Relaxed structures: F-43m LuNiSb(110) on P42/mnm ZnF2(110)

3 cells of LuNiSb(110) on 4 of ZnF2(110), with [001] along [001]; the film is strained by +1.1% and +0.7% in the plane and −0.5% along its normal. The learned potential PET-MAD placed the film on the substrate, for up to three pairs of terminations. DFT then relaxed up to 6 Å on each side of the interface, with the rest of the substrate held and the rest of the film rigid, and the same atoms of each slab alone.

The interface (96 F, 33 Lu, 33 Ni, 33 Sb and 48 Zn atoms), relaxed in r2SCAN+rVV10:
243
Lattice="6.264 0 0 0 13.2454 0 0 0 56" pbc="T T F"
F 0.002 -0.001 6.614
F 3.134 -0.001 6.614
F 0.002 6.622 6.614
F 3.134 6.622 6.614
Zn 1.568 0.003 7.751
Zn 4.7 0.003 7.751
F 1.57 2.089 7.77
F 4.702 2.089 7.77
F 1.568 4.542 7.782
F 4.7 4.542 7.782
Zn 1.568 6.626 7.751
Zn 4.7 6.626 7.751
F 1.57 8.712 7.77
F 4.702 8.712 7.77
F 1.568 11.164 7.782
F 4.7 11.164 7.782
Zn 0.004 3.315 7.985
Zn 3.136 3.315 7.985
Zn 0.004 9.938 7.985
Zn 3.136 9.938 7.985
F 0 0.009 9.185
F 3.132 0.009 9.185
F 0 6.632 9.185
F 3.132 6.632 9.185
F 0.001 3.308 9.949
F 3.133 3.308 9.949
F 0.001 9.93 9.949
F 3.133 9.93 9.949
Zn 0.001 0 11.182
Zn 3.133 0 11.182
F 1.568 1.308 11.23
F 4.7 1.308 11.23
F 1.568 5.313 11.226
F 4.7 5.313 11.226
Zn 0.001 6.622 11.182
Zn 3.133 6.622 11.182
F 1.568 7.931 11.23
F 4.7 7.931 11.23
F 1.568 11.936 11.226
F 4.7 11.936 11.226
Zn 1.567 3.31 11.263
Zn 4.699 3.31 11.263
Zn 1.567 9.933 11.263
Zn 4.699 9.933 11.263
F 0 3.311 12.529
F 3.132 3.311 12.529
F 0 9.934 12.529
F 3.132 9.934 12.529
F 0 0 13.228
F 3.132 0 13.228
F 0 6.623 13.228
F 3.132 6.623 13.228
Zn 1.566 0 14.534
Zn 4.698 0 14.534
F 1.566 2.005 14.534
F 4.698 2.005 14.534
Zn 0 3.311 14.534
Zn 3.132 3.311 14.534
F 1.566 4.617 14.534
F 4.698 4.617 14.534
Zn 1.566 6.623 14.534
Zn 4.698 6.623 14.534
F 1.566 8.628 14.534
F 4.698 8.628 14.534
Zn 0 9.934 14.534
Zn 3.132 9.934 14.534
F 1.566 11.24 14.534
F 4.698 11.24 14.534
F 0 0 15.84
F 3.132 0 15.84
F 0 6.623 15.84
F 3.132 6.623 15.84
F 0 3.311 16.54
F 3.132 3.311 16.54
F 0 9.934 16.54
F 3.132 9.934 16.54
Zn 0 0 17.846
Zn 3.132 0 17.846
F 1.566 1.306 17.846
F 4.698 1.306 17.846
Zn 1.566 3.311 17.846
Zn 4.698 3.311 17.846
F 1.566 5.317 17.846
F 4.698 5.317 17.846
Zn 0 6.623 17.846
Zn 3.132 6.623 17.846
F 1.566 7.929 17.846
F 4.698 7.929 17.846
Zn 1.566 9.934 17.846
Zn 4.698 9.934 17.846
F 1.566 11.94 17.846
F 4.698 11.94 17.846
F 0 3.311 19.151
F 3.132 3.311 19.151
F 0 9.934 19.151
F 3.132 9.934 19.151
F 0 0 19.851
F 3.132 0 19.851
F 0 6.623 19.851
F 3.132 6.623 19.851
F 4.709 1.995 21.145
Zn 3.171 3.3 21.148
Zn 6.261 3.316 21.128
F 4.692 4.61 21.072
F 4.704 8.598 21.141
Zn 6.262 9.944 21.133
F 4.706 11.252 21.088
Zn 1.549 13.235 21.14
F 1.607 4.608 21.176
Zn 1.61 6.614 21.174
Zn 4.665 6.6 21.16
Zn 3.185 9.939 21.156
F 1.608 11.203 21.171
Zn 4.766 13.243 21.237
F 1.593 2.033 21.253
F 1.606 8.617 21.27
F 6.263 6.487 22.402
F 3.114 13.227 22.441
F 0.081 0.005 22.486
F 3.156 6.521 22.571
F 6.228 3.436 23.097
F 6.218 9.988 23.087
F 3.224 3.333 23.197
F 3.278 9.997 23.196
Zn 1.575 9.729 24.03
Zn 1.545 3.196 24.071
F 1.552 7.738 24.197
Zn 6.106 6.663 24.312
F 4.685 1.341 24.393
F 4.688 5.23 24.419
F 4.725 8.053 24.36
F 4.762 11.914 24.355
Zn 3.257 13.185 24.365
Zn 3.219 6.706 24.788
F 1.895 1.303 24.882
Zn 4.524 3.275 24.961
Zn 4.536 10.009 24.983
F 1.997 11.746 24.978
Zn 6.127 13.192 25.272
F 1.136 5.651 25.401
F 0.221 3.166 25.594
F 0.263 9.769 25.601
F 2.634 3.55 25.763
F 2.668 9.437 25.789
Lu 1.415 2.057 27.04
Lu 1.477 10.912 27.001
Sb 4.34 6.491 27.339
Lu 1.167 6.4 27.399
Sb 4.54 1.965 27.648
Ni 5.763 4.26 27.618
Ni 5.862 8.635 27.577
Sb 4.598 10.948 27.641
Ni 5.998 13.112 27.559
Sb 1.224 4.198 29.532
Sb 1.263 8.713 29.504
Ni 2.778 2.043 29.588
Lu 4.321 4.28 29.615
Ni 2.764 6.459 29.552
Lu 4.36 8.642 29.603
Ni 2.798 10.875 29.576
Sb 1.269 13.082 29.556
Lu 4.336 13.08 29.693
Lu 1.226 2.036 31.749
Lu 1.233 6.463 31.717
Lu 1.235 10.873 31.736
Sb 4.366 2.055 31.79
Ni 5.943 4.248 31.772
Sb 4.373 6.461 31.77
Ni 5.95 8.668 31.769
Sb 4.372 10.859 31.786
Ni 5.958 13.079 31.792
Ni 2.807 2.043 33.934
Lu 4.367 4.25 33.935
Sb 1.242 4.25 33.932
Ni 2.807 6.458 33.934
Sb 1.242 8.665 33.932
Lu 4.367 8.665 33.935
Ni 2.807 10.873 33.934
Sb 1.242 13.08 33.932
Lu 4.367 13.08 33.935
Lu 1.235 2.042 36.114
Sb 4.374 2.042 36.112
Ni 5.939 4.25 36.114
Lu 1.235 6.457 36.114
Sb 4.374 6.458 36.112
Ni 5.939 8.665 36.114
Lu 1.235 10.873 36.114
Sb 4.374 10.873 36.112
Ni 5.939 13.081 36.114
Ni 2.807 2.043 38.294
Lu 4.367 4.25 38.294
Sb 1.242 4.25 38.292
Ni 2.807 6.458 38.294
Sb 1.242 8.665 38.292
Lu 4.367 8.665 38.294
Ni 2.807 10.873 38.294
Sb 1.242 13.08 38.292
Lu 4.367 13.08 38.294
Lu 1.235 2.042 40.473
Sb 4.374 2.042 40.471
Ni 5.939 4.25 40.473
Lu 1.235 6.457 40.473
Sb 4.374 6.458 40.471
Ni 5.939 8.665 40.473
Lu 1.235 10.873 40.473
Sb 4.374 10.873 40.471
Ni 5.939 13.081 40.473
Ni 2.807 2.043 42.653
Lu 4.367 4.25 42.653
Sb 1.242 4.25 42.651
Ni 2.807 6.458 42.653
Sb 1.242 8.665 42.651
Lu 4.367 8.665 42.653
Ni 2.807 10.873 42.653
Sb 1.242 13.08 42.651
Lu 4.367 13.08 42.653
Lu 1.23 2.043 44.822
Sb 4.37 2.042 44.823
Ni 5.941 4.248 44.829
Lu 1.23 6.458 44.822
Sb 4.37 6.457 44.823
Ni 5.941 8.663 44.829
Lu 1.23 10.873 44.822
Sb 4.37 10.872 44.823
Ni 5.941 13.078 44.829
Ni 2.786 2.041 46.997
Lu 4.36 4.248 47.019
Sb 1.254 4.251 47.008
Ni 2.786 6.457 46.997
Sb 1.254 8.666 47.008
Lu 4.36 8.663 47.019
Ni 2.786 10.872 46.997
Sb 1.254 13.081 47.008
Lu 4.36 13.078 47.019
Ni 5.897 4.249 49.028
Ni 5.897 8.664 49.028
Ni 5.897 13.079 49.028
Lu 1.246 2.046 49.182
Lu 1.246 6.461 49.182
Lu 1.246 10.876 49.182
Sb 4.395 2.04 49.265
Sb 4.395 6.455 49.265
Sb 4.395 10.87 49.265

The strained slab of F-43m LuNiSb(110) alone (33 Lu, 33 Ni and 33 Sb atoms), relaxed in r2SCAN+rVV10:
99
Lattice="6.264 0 0 0 13.2454 0 0 0 35.84" pbc="T T F"
Sb 4.515 2.023 6.942
Sb 4.514 6.438 6.942
Sb 4.515 10.854 6.942
Lu 1.358 2.024 7.086
Lu 1.358 6.439 7.086
Lu 1.358 10.854 7.086
Ni 6.044 4.231 7.232
Ni 6.044 8.646 7.232
Ni 6.044 13.061 7.232
Ni 2.883 2.023 9.23
Sb 1.393 4.231 9.213
Lu 4.495 4.231 9.196
Ni 2.883 6.439 9.23
Sb 1.393 8.646 9.213
Lu 4.495 8.646 9.196
Ni 2.883 10.854 9.23
Sb 1.394 13.061 9.213
Lu 4.495 13.061 9.196
Lu 1.357 2.023 11.39
Sb 4.503 2.023 11.388
Ni 6.077 4.231 11.398
Lu 1.357 6.439 11.39
Sb 4.503 6.439 11.388
Ni 6.077 8.646 11.398
Lu 1.357 10.854 11.39
Sb 4.503 10.854 11.388
Ni 6.077 13.061 11.398
Ni 2.941 2.024 13.563
Sb 1.376 4.231 13.561
Lu 4.501 4.231 13.563
Ni 2.941 6.439 13.563
Sb 1.376 8.646 13.561
Lu 4.501 8.646 13.563
Ni 2.941 10.854 13.563
Sb 1.376 13.061 13.561
Lu 4.501 13.061 13.563
Lu 1.369 2.023 15.743
Sb 4.508 2.023 15.741
Ni 6.073 4.231 15.743
Lu 1.369 6.439 15.743
Sb 4.508 6.439 15.741
Ni 6.073 8.647 15.743
Lu 1.369 10.854 15.743
Sb 4.508 10.854 15.741
Ni 6.073 13.062 15.743
Ni 2.941 2.024 17.922
Sb 1.376 4.231 17.92
Lu 4.501 4.231 17.922
Ni 2.941 6.439 17.922
Sb 1.376 8.646 17.92
Lu 4.501 8.646 17.922
Ni 2.941 10.854 17.922
Sb 1.376 13.061 17.92
Lu 4.501 13.061 17.922
Lu 1.369 2.023 20.102
Sb 4.508 2.023 20.1
Ni 6.073 4.231 20.102
Lu 1.369 6.439 20.102
Sb 4.508 6.439 20.1
Ni 6.073 8.647 20.102
Lu 1.369 10.854 20.102
Sb 4.508 10.854 20.1
Ni 6.073 13.062 20.102
Ni 2.941 2.024 22.281
Sb 1.376 4.231 22.279
Lu 4.501 4.231 22.281
Ni 2.941 6.439 22.281
Sb 1.376 8.646 22.279
Lu 4.501 8.646 22.281
Ni 2.941 10.854 22.281
Sb 1.376 13.061 22.279
Lu 4.501 13.061 22.281
Lu 1.365 2.024 24.451
Sb 4.504 2.022 24.451
Ni 6.076 4.229 24.458
Lu 1.365 6.439 24.451
Sb 4.504 6.438 24.451
Ni 6.076 8.644 24.458
Lu 1.365 10.854 24.451
Sb 4.504 10.853 24.451
Ni 6.076 13.059 24.458
Ni 2.92 2.022 26.626
Sb 1.388 4.232 26.637
Lu 4.494 4.229 26.648
Ni 2.92 6.438 26.626
Sb 1.388 8.647 26.637
Lu 4.494 8.644 26.648
Ni 2.92 10.853 26.626
Sb 1.388 13.062 26.637
Lu 4.494 13.059 26.648
Ni 6.031 4.23 28.657
Ni 6.031 8.645 28.657
Ni 6.031 13.06 28.657
Lu 1.381 2.027 28.811
Lu 1.381 6.442 28.811
Lu 1.381 10.857 28.811
Sb 4.529 2.021 28.894
Sb 4.529 6.436 28.894
Sb 4.529 10.851 28.894
